Relaxed structures from a DFT study of a regular O atom near the interface of amorphous HfO2 on amorphous InGa3Zn2O8

They can include metastable forms and reference structures, such as a clean host or a free molecule. Learned potentials proposed many of the starting structures, and made any amorphous part.

A reaction's end (Ga30HHf40In10O160Zn20, charge +1), relaxed in HSE06:
261
Lattice="11 0 0 0 11 0 0 0 25.96" pbc="T T T"
Ga 0.853 4.839 0.192
O 0.618 1.324 0.409
Ga 1.805 9.338 0.57
O 4.508 5.731 0.718
O 4.293 10.977 0.661
O 0.553 8.012 0.792
O 10.256 5.827 0.95
O 3.454 8.449 0.909
Zn 4.749 1.883 0.999
In 9.73 2.425 1.113
O 7.686 9.955 1.307
Zn 7.268 0.843 1.704
O 1.821 5.491 1.674
O 7.181 5.851 1.707
Zn 7.073 7.955 1.792
In 9.758 9.815 1.849
O 1.003 10.339 1.947
O 6.208 2.608 2.142
Zn 5.707 4.57 2.098
Ga 4.492 9.765 2.098
Ga 1.387 1.275 2.155
O 3.138 2.011 2.19
Ga 0.501 6.758 2.263
O 9.034 7.791 2.338
O 0.577 3.012 2.408
In 3.456 6.758 2.448
O 9.321 0.852 2.484
Ga 8.891 5.59 2.535
O 8.88 3.709 2.552
Zn 2.615 3.83 2.707
O 5.211 8.068 2.861
O 5.759 0.042 2.993
O 1.706 7.839 3.14
O 4.221 4.911 3.368
O 10.586 5.777 3.548
O 3.318 10.16 3.461
Zn 7.54 2.851 3.63
Zn 4.035 0.996 3.711
Ga 1.492 9.64 3.733
Ga 0.164 4.06 3.899
O 10.277 9.639 3.996
O 1.157 0.738 4.081
O 8.178 6.05 4.289
In 10.075 0.788 4.515
In 9.04 7.951 4.493
Ga 6.737 10.641 4.473
O 1.897 4.269 4.572
Ga 5.433 7.867 4.712
O 7.085 8.876 4.677
O 8.012 0.959 4.946
O 3.468 6.899 4.882
O 10.245 2.955 5.043
O 6.593 3.569 5.092
Ga 3.458 5.056 5.162
O 3.68 1.943 5.287
Ga 7.215 5.192 5.551
O 1.603 9.293 5.587
O 5.895 6.434 5.721
O 5.867 0.225 5.984
In 1.898 1.234 6.021
Ga 2.757 8.023 6.128
Zn 5.061 2.899 6.169
O 4.569 8.688 6.339
O 9.723 7.893 6.45
O 10.797 0.321 6.564
Zn 0.002 9.318 6.683
Ga 7.438 1.094 6.767
Ga 10.45 3.393 6.809
O 4.073 4.527 6.837
Ga 4.734 10.37 7.115
O 1.05 2.627 7.32
O 10.541 5.137 7.303
O 7.946 5.187 7.271
Zn 5.662 7.235 7.415
O 3.023 10.998 7.389
O 6.319 2.32 7.575
O 9.089 2.326 7.58
Ga 9.127 6.606 7.616
O 2.053 7.424 7.714
O 8.301 10.764 7.796
Ga 9.908 0.649 8.202
O 7.403 7.645 8.24
Zn 0.936 5.893 8.269
O 5.771 10.392 8.616
In 7.693 3.607 8.671
O 0.409 9.809 8.666
Ga 4.227 4.672 8.767
O 4.554 6.653 8.894
Ga 7.448 9.414 8.854
Ga 2.201 10.336 8.902
Zn 1.796 2.652 9.015
Zn 5.479 1.536 9.186
O 3.783 2.885 9.166
O 10.203 6.899 9.209
Ga 2.858 7.39 9.449
O 6.029 4.636 9.579
O 2.377 5.47 9.604
O 3.457 9.176 9.586
O 1.967 0.779 9.974
O 9.908 1.004 10.036
Ga 10.728 8.687 10.006
O 7.184 2.065 10.096
O 8.956 9.324 10.127
In 6.332 6.648 10.191
O 8.882 4.162 10.445
O 6.433 8.839 10.486
O 1.341 7.834 10.608
Ga 9.563 5.875 10.673
Ga 4.87 9.891 10.666
O 4.844 0.711 10.786
O 1.133 3.153 10.752
Ga 8.314 0.951 11.017
Zn 0.491 0.447 11.124
In 3.327 2 11.204
O 8.155 6.858 11.178
Ga 1.854 4.807 11.389
Zn 7.242 3.493 11.549
O 3.538 4.02 11.718
O 10.986 5.332 11.69
Ga 7.961 8.814 11.671
O 5.096 6.677 11.873
O 0.102 9.615 11.861
In 10.293 3.153 11.992
O 7.717 10.699 12.216
O 4.523 9.378 12.382
O 8.366 2.12 12.508
Ga 4.735 5.065 12.533
Ga 1.147 8.059 12.491
O 10.991 1.308 12.807
O 2.117 6.335 12.838
O 2.817 0.962 12.926
O 6.253 4.146 12.987
Zn 5.696 8.068 13.183
O 1.278 3.732 13.336
O 10.606 7.421 13.405
O 7.599 8.263 13.358
Zn 10.393 10.441 13.462
Zn 3.462 10.239 13.616
O 9.723 4.199 13.802
Hf 0.278 5.542 13.853
Hf 7.435 0.815 14.079
Hf 1.555 1.95 14.088
O 2.115 8.627 14.067
O 4.32 5.249 14.389
Zn 8.931 7.501 14.509
O 5.748 2.04 14.71
Hf 3.187 6.929 14.714
O 8.944 10.706 14.737
Hf 5.771 4.027 15.034
O 4.926 7.946 14.974
O 0.543 10.82 15.07
O 6.141 10.633 15.277
O 8.486 2.149 15.358
O 1.663 5.676 15.376
O 3.032 2.438 15.485
O 3.324 10.58 15.523
O 10.084 5.965 15.601
Hf 9.185 4.103 15.735
O 7.365 5.061 15.652
O 0.391 2.224 15.752
Hf 9.954 0.851 16.125
Hf 4.603 1.005 16.103
O 7.943 7.934 16.125
Hf 1.588 9.467 16.137
Hf 6.157 8.887 16.416
O 2.698 7.677 16.606
O 10.997 8.117 16.704
O 5.411 3.944 17.028
Hf 1.836 3.009 17.12
O 10.891 4.132 17.06
Hf 0.68 6.218 17.08
O 10.084 10.372 17.508
O 5.934 1.211 17.619
O 5.455 7.18 17.557
O 8.305 3.988 17.744
Hf 9.124 8.476 17.723
H 7.961 3.087 17.848
Hf 6.734 5.645 17.799
O 9.512 1.8 17.934
O 3.474 1.88 17.875
O 4.939 9.7 17.938
O 7.473 9.659 17.935
O 2.161 10.111 17.876
O 2.153 4.824 18.009
Hf 3.647 8.098 18.453
O 1.029 1.867 18.558
O 8.274 6.723 18.581
Hf 5.224 2.833 18.822
O 10.777 5.718 18.925
Hf 10.212 3.582 18.973
O 1.628 7.516 18.986
Hf 6.362 10.912 19.222
Hf 10.016 0.363 19.288
Hf 2.646 0.508 19.316
O 6.011 4.782 19.413
O 10.092 8.404 19.538
O 3.801 6.459 19.679
O 6.898 2.126 19.774
Hf 1.776 5.628 19.932
O 4.605 0.931 19.976
O 3.232 9.423 20.093
O 0.761 10.766 20.133
O 8.304 10.805 20.143
O 8.883 4.452 20.213
O 4.151 3.433 20.448
O 0.753 3.88 20.379
Hf 9.448 6.449 20.428
O 9.905 2.029 20.492
Hf 0.931 8.757 20.528
O 6.112 9.726 20.94
O 2.35 1.572 21.143
Hf 4.71 5.318 21.196
Hf 7.604 3.253 21.297
O 0.389 6.774 21.265
O 8.04 7.649 21.286
Hf 0.561 2.251 21.598
O 2.641 5.587 21.757
Hf 8.078 9.589 21.808
Hf 4.344 9.037 21.877
O 10.257 9.479 21.909
Hf 4.194 2.001 22.023
O 6.618 4.887 21.954
O 5.277 7.167 22.012
O 2.257 8.424 22.142
O 9.11 5.657 22.423
O 6.215 2.132 22.493
O 4.211 10.953 22.527
O 8.682 2.804 22.946
O 4.229 3.963 22.907
Hf 7.228 6.647 22.932
Hf 1.616 6.75 23.089
O 0.458 3.452 23.166
O 0.422 0.909 23.263
O 7.21 8.665 23.484
O 8.658 10.718 23.487
Hf 10.638 10.127 23.744
Hf 9.629 4.38 23.894
O 0.29 8.183 23.947
O 3.148 1.7 24.022
O 4.269 8.913 24.013
Hf 7.087 2.185 24.411
O 3.096 6.353 24.404
O 0.301 5.776 24.515
O 5.79 5.95 24.454
Hf 3.911 10.848 24.567
O 6.069 0.289 24.679
Hf 1.256 2.171 24.703
O 8.501 6.504 24.69
Hf 4.13 4.473 24.796
O 1.923 10.277 24.975
O 8.003 3.912 25.057
Hf 7.486 9.934 25.15
O 5.399 2.985 25.398
Hf 10.18 7.343 25.404
Hf 4.631 7.444 25.357
O 10.655 3.486 25.547
O 2.318 3.811 25.48
O 9.592 9.388 25.512
Zn 7.198 5.48 25.806
O 8.2 1.28 25.886
O 6.298 8.357 25.957
